Relaxed crystal structures

Ru3PtAl4 (Pmmm), relaxed in r2SCAN:
{"group": "Pmmm", "cell": {"a": 3.038, "b": 4.2, "c": 8.421}, "sites": [["Ru", "1a", 0, 0, 0], ["Ru", "2r", 0, 0.5, 0.2555], ["Pt", "1c", 0, 0, 0.5], ["Al", "1f", 0.5, 0.5, 0], ["Al", "1h", 0.5, 0.5, 0.5], ["Al", "2s", 0.5, 0, 0.2412]]}

Ru2PtSn6 (P-3m1), relaxed in r2SCAN:
{"group": "P-3m1", "cell": {"a": 4.506, "c": 11.116}, "sites": [["Pt", "1a", 0, 0, 0], ["Ru", "2d", "1/3", "2/3", 0.3271], ["Sn", "2c", 0, 0, 0.2623], ["Sn", "2d", "1/3", "2/3", 0.0857], ["Sn", "2d", "1/3", "2/3", 0.5777]]}

Ru2PtGa4 (I4/mmm), relaxed in r2SCAN:
{"group": "I4/mmm", "cell": {"a": 3.128, "c": 20.052}, "sites": [["Pt", "2a", 0, 0, 0], ["Ru", "4e", 0, 0, 0.1473], ["Ga", "4e", 0, 0, 0.4237], ["Ga", "4e", 0, 0, 0.2869]]}

RuPtGa3 (I4mm), relaxed in r2SCAN:
{"group": "I4mm", "cell": {"a": 3.213, "c": 13.915}, "sites": [["Ru", "2a", 0, 0, 0.5978], ["Pt", "2a", 0, 0, 0.386], ["Ga", "2a", 0, 0, -0.0058], ["Ga", "2a", 0, 0, 0.1863], ["Ga", "2a", 0, 0, 0.7914]]}

Ru2PtAl4 (I4/mmm), relaxed in r2SCAN:
{"group": "I4/mmm", "cell": {"a": 3.085, "c": 20.133}, "sites": [["Pt", "2a", 0, 0, 0], ["Ru", "4e", 0, 0, 0.1473], ["Al", "4e", 0, 0, 0.4241], ["Al", "4e", 0, 0, 0.289]]}

Ru2PtZn6 (I4/mmm), relaxed in r2SCAN:
{"group": "I4/mmm", "cell": {"a": 3.091, "c": 25.794}, "sites": [["Pt", "2a", 0, 0, 0], ["Ru", "4e", 0, 0, 0.3332], ["Zn", "4e", 0, 0, 0.4421], ["Zn", "4e", 0, 0, 0.1141], ["Zn", "4e", 0, 0, 0.2215]]}

Ru2PtZn2Ga4 (I4/mmm), relaxed in r2SCAN:
{"group": "I4/mmm", "cell": {"a": 3.187, "c": 24.946}, "sites": [["Pt", "2a", 0, 0, 0], ["Ru", "4e", 0, 0, 0.3325], ["Zn", "4e", 0, 0, 0.4449], ["Ga", "4e", 0, 0, 0.112], ["Ga", "4e", 0, 0, 0.2207]]}

Ti4Ru3Pt (Pmmm), relaxed in r2SCAN:
{"group": "Pmmm", "cell": {"a": 3.129, "b": 4.347, "c": 8.643}, "sites": [["Ru", "1a", 0, 0, 0], ["Ru", "2r", 0, 0.5, 0.2515], ["Pt", "1c", 0, 0, 0.5], ["Ti", "1f", 0.5, 0.5, 0], ["Ti", "1h", 0.5, 0.5, 0.5], ["Ti", "2s", 0.5, 0, 0.2423]]}

Ru2PtGa3 (Cmmm), relaxed in r2SCAN:
{"group": "Cmmm", "cell": {"a": 4.196, "b": 12.725, "c": 3.1}, "sites": [["Pt", "2a", 0, 0, 0], ["Ru", "4i", 0, 0.3389, 0], ["Ga", "2c", 0.5, 0, 0.5], ["Ga", "4j", 0, 0.1739, 0.5]]}

Ru4Pt2Ga7 (I4/mmm), relaxed in r2SCAN:
{"group": "I4/mmm", "cell": {"a": 3.088, "c": 37.995}, "sites": [["Ru", "4e", 0, 0, 0.4608], ["Ru", "4e", 0, 0, 0.305], ["Pt", "4e", 0, 0, 0.3831], ["Ga", "2a", 0, 0, 0], ["Ga", "4e", 0, 0, 0.0744], ["Ga", "4e", 0, 0, 0.1572], ["Ga", "4e", 0, 0, 0.2302]]}

Ru2PtGa4 (Amm2), relaxed in r2SCAN:
{"group": "Amm2", "cell": {"a": 4.396, "b": 4.395, "c": 20.351}, "sites": [["Pt", "2a", 0, 0, 0], ["Pt", "2b", 0.5, 0, 0.6468], ["Ru", "2b", 0.5, 0, 0.501], ["Ru", "2a", 0, 0, 0.1475], ["Ru", "2a", 0, 0, 0.8529], ["Ru", "2b", 0.5, 0, 0.3533], ["Ga", "2b", 0.5, 0, 0.0721], ["Ga", "2a", 0, 0, 0.5718], ["Ga", "2b", 0.5, 0, 0.2156], ["Ga", "2a", 0, 0, 0.7153], ["Ga", "2b", 0.5, 0, 0.9255], ["Ga", "2a", 0, 0, 0.4245], ["Ga", "2b", 0.5, 0, 0.7919], ["Ga", "2a", 0, 0, 0.2885]]}

RuPtGa2 (Fm-3m), relaxed in r2SCAN:
{"group": "Fm-3m", "cell": {"a": 6.07}, "sites": [["Ru", "4a", 0, 0, 0], ["Pt", "4b", 0.5, 0.5, 0.5], ["Ga", "8c", 0.25, 0.25, 0.25]]}

RuPtSn2 (P-3m1), relaxed in r2SCAN:
{"group": "P-3m1", "cell": {"a": 3.983, "c": 5.703}, "sites": [["Ru", "1a", 0, 0, 0], ["Pt", "1b", 0, 0, 0.5], ["Sn", "2d", "1/3", "2/3", 0.2408]]}
